Relaxed crystal structures

RbPbF3 (Pnma), relaxed in PBE:
{"group": "Pnma", "cell": {"a": 6.85, "b": 9.522, "c": 6.688}, "sites": [["Rb", "4c", 0.0436, 0.25, 0.9875], ["Pb", "4b", 0, 0, 0.5], ["F", "4c", 0.4611, 0.25, 0.0946], ["F", "8d", 0.2917, 0.0508, 0.7061]]}

RbPbLuF6 (Cmc21), relaxed in PBE:
{"group": "Cmc2_1", "cell": {"a": 7.01, "b": 11.336, "c": 7.454}, "sites": [["Rb", "4a", 0, 0.3456, 0], ["Pb", "4a", 0, 0.3296, 0.4736], ["Lu", "4a", 0, 0.0349, 0.2871], ["F", "4a", 0, 0.8854, 0.077], ["F", "4a", 0, 0.8989, 0.5052], ["F", "8b", 0.1853, 0.2074, 0.2908], ["F", "8b", 0.2989, 0.9742, 0.299]]}

RbTl2LuF6 (P21/c), relaxed in PBE:
{"group": "P2_1/n", "cell": {"a": 6.493, "b": 6.967, "c": 9.488, "beta": 90.73}, "sites": [["Lu", "2a", 0, 0, 0], ["Rb", "2d", 0, 0, 0.5], ["Tl", "4e", 0.509, 0.9625, 0.2363], ["F", "4e", 0.1043, 0.068, 0.2121], ["F", "4e", 0.7169, 0.1569, 0.0312], ["F", "4e", 0.1566, 0.2527, 0.9235]]}

RbPbLuF6 (P1), no spin, relaxed in PBE:
{"group": "P1", "cell": {"a": 6.829, "b": 6.641, "c": 7.435, "alpha": 89.87, "beta": 91.29, "gamma": 120.08}, "sites": [["Rb", "1a", 0.6544, 0.3456, 0], ["Rb", "1a", 0.3277, 0.671, 0.5226], ["Pb", "1a", 0.6653, 0.3751, 0.4935], ["Pb", "1a", 0.3324, 0.6845, 1.0234], ["Lu", "1a", 0.955, 0.0404, 0.2718], ["Lu", "1a", 0.0321, 0.976, 0.7697], ["F", "1a", 0.1448, 0.9462, 0.0716], ["F", "1a", 0.9385, 0.1613, 0.564], ["F", "1a", 0.0223, 0.8355, 0.4807], ["F", "1a", 0.8203, 0.0173, -0.0209], ["F", "1a", 1.0509, 0.4208, 0.2116], ["F", "1a", 0.6294, 0.0532, 0.2966], ["F", "1a", 0.0542, 0.6486, 0.8096], ["F", "1a", 0.3976, 1.0869, 0.7069], ["F", "1a", 0.3187, 0.2689, 0.356], ["F", "1a", 0.6803, 0.6737, 0.2485], ["F", "1a", 0.6831, 0.6798, 0.7208], ["F", "1a", 0.2451, 0.3463, 0.8678]]}

RbTlLuF5 (C2221), relaxed in PBE:
{"group": "C222_1", "cell": {"a": 6.95, "b": 12.111, "c": 7.357}, "sites": [["Rb", "4b", 0, 0.1657, 0.25], ["Tl", "4b", 0, 0.8485, 0.25], ["Lu", "4a", 0.5745, 0, 0], ["F", "4a", 0.892, 0, 0], ["F", "8c", 0.1143, 0.3243, 0.9957], ["F", "8c", 0.1703, 0.4972, 0.3049]]}

Rb2LuF5 (Cmcm), no spin, relaxed in PBE:
{"group": "Cmcm", "cell": {"a": 12.026, "b": 6.999, "c": 7.372}, "sites": [["Rb", "8e", 0.1589, 0, 0], ["Lu", "4c", 0, 0.4248, 0.25], ["F", "4c", 0, 0.1134, 0.25], ["F", "8f", 0, 0.3313, 0.5557], ["F", "8g", 0.1777, 0.3867, 0.25]]}

RbPbLuF6 (P-1), no spin, relaxed in PBE:
{"group": "P-1", "cell": {"a": 6.616, "b": 6.581, "c": 7.533, "alpha": 89.96, "beta": 87.45, "gamma": 116.86}, "sites": [["Rb", "2i", 0.6415, 0.3237, 0.9505], ["Pb", "2i", 0.6772, 0.3477, 0.4373], ["Lu", "2i", 0.966, 0.0257, 0.2514], ["F", "2i", 0.1713, 0.975, 0.0288], ["F", "2i", 0.0556, 0.8389, 0.4588], ["F", "2i", -0.0349, 0.3651, 0.2256], ["F", "2i", 0.6008, 0.9821, 0.3192], ["F", "2i", 0.3288, 0.274, 0.2998], ["F", "2i", 0.7381, 0.6603, 0.2218]]}

Rb2Tl3Hf2F13 (C2/m), relaxed in PBE:
{"group": "C2/m", "cell": {"a": 13.214, "b": 6.47, "c": 9.362, "beta": 98.04}, "sites": [["Hf", "4i", 0.0718, 0, 0.2284], ["Rb", "4i", 0.221, 0, 0.6581], ["Tl", "4i", 0.3487, 0, 0.0712], ["Tl", "2d", 0.5, 0, 0.5], ["F", "2a", 0, 0, 0], ["F", "8j", 0.1657, 0.2045, 0.1385], ["F", "8j", 0.9537, 0.2051, 0.2397], ["F", "8j", 0.1285, 0.1928, 0.3988]]}

RbPbLuF6 (Pc), relaxed in PBE:
{"group": "Pc", "cell": {"a": 10.2, "b": 5.976, "c": 5.985, "beta": 103.77}, "sites": [["Lu", "2a", 0, 0.2526, 0], ["Pb", "2a", 0.3664, 0.734, 0.2747], ["Rb", "2a", 0.6746, 0.2399, 0.3849], ["F", "2a", 0.2073, 0.344, 0.054], ["F", "2a", 0.7907, 0.1922, 0.9252], ["F", "2a", 0.9603, 0.5444, 0.189], ["F", "2a", 0.0354, 0.9638, 0.7994], ["F", "2a", 0.4909, 0.5003, 0.5534], ["F", "2a", 0.4704, -0.0053, 0.5497]]}
